Relaxed surfaces of ThPd2Ge2 (I4/mmm)

Miller indices refer to the conventional cell with roughly a = 4.3 Å, c = 10.1 Å. A slab's termination, or an adsorbate's site, needn't be the most stable one. Unless it was free, the lattice is the bulk crystal's, which may come from another functional.

A (112) slab with CO added as an adsorbate (1 C, 6 Ge, 1 O, 6 Pd and 3 Th atoms), relaxed in RPBE with the first 9 atoms held:
17
Lattice="6.0089 0 0 0 6.1727 0 0 0 22.1975" pbc="T T F"
Ge 3.443 0 6.298
Pd 1.601 1.451 7.319
Pd 1.601 4.722 7.319
Th 4.517 3.086 7.452
Ge 5.484 0 7.734
Ge 1.757 3.086 9.195
Th 2.838 0 9.849
Pd 5.843 1.492 9.849
Pd 5.843 4.68 9.849
Ge 3.908 3.172 10.522
Ge 0.199 6.127 11.932
Pd 4.116 1.373 12.246
Th 1.192 3.044 12.269
Pd 4.21 4.504 12.776
Ge 2.263 0.032 13.297
C 4.719 3.822 14.507
O 4.856 3.523 15.62

A (112) slab with CO added as an adsorbate (1 C, 6 Ge, 1 O, 6 Pd and 3 Th atoms), relaxed in RPBE with the first 9 atoms held:
17
Lattice="6.0089 0 0 0 6.1727 0 0 0 22.1975" pbc="T T F"
Ge 3.443 0 6.298
Pd 1.601 1.451 7.319
Pd 1.601 4.722 7.319
Th 4.517 3.086 7.452
Ge 5.484 0 7.734
Ge 1.757 3.086 9.195
Th 2.838 0 9.849
Pd 5.843 1.492 9.849
Pd 5.843 4.68 9.849
Ge 3.919 3.086 10.477
Ge 0.235 0 11.963
Th 1.277 3.086 12.295
Pd 4.3 1.656 12.617
Pd 4.3 4.516 12.617
Ge 2.42 0 13.174
C 4.837 3.086 14.05
O 4.917 3.086 15.228

A (112) slab (6 Ge, 6 Pd and 3 Th atoms), relaxed in RPBE with the first 9 atoms held:
15
Lattice="6.0089 0 0 0 6.1727 0 0 0 22.1975" pbc="T T F"
Ge 3.443 0 6.298
Pd 1.601 1.451 7.319
Pd 1.601 4.722 7.319
Th 4.517 3.086 7.452
Ge 5.484 0 7.734
Ge 1.757 3.086 9.195
Th 2.838 0 9.849
Pd 5.843 1.492 9.849
Pd 5.843 4.68 9.849
Ge 3.919 3.086 10.508
Ge 0.176 0 11.967
Th 1.141 3.086 12.247
Pd 4.051 1.448 12.381
Pd 4.051 4.725 12.381
Ge 2.215 0 13.407
